Relaxed crystal structures

LaMgGe2 (I41/amd), relaxed in r2SCAN:
{"group": "I4_1/amd", "origin": 2, "cell": {"a": 4.4, "c": 37.871}, "sites": [["La", "8e", 0, 0.25, 0.2985], ["Mg", "8e", 0, 0.25, 0.1251], ["Ge", "8e", 0, 0.25, 0.7647], ["Ge", "8e", 0, 0.25, 0.829]]}

SrGaGe2 (Cmcm), relaxed in r2SCAN:
{"group": "Cmcm", "cell": {"a": 4.592, "b": 19.574, "c": 4.184}, "sites": [["Sr", "4c", 0, 0.1007, 0.25], ["Ge", "4c", 0, 0.3251, 0.25], ["Ge", "4c", 0, 0.4631, 0.25], ["Ga", "4c", 0, 0.7537, 0.25]]}
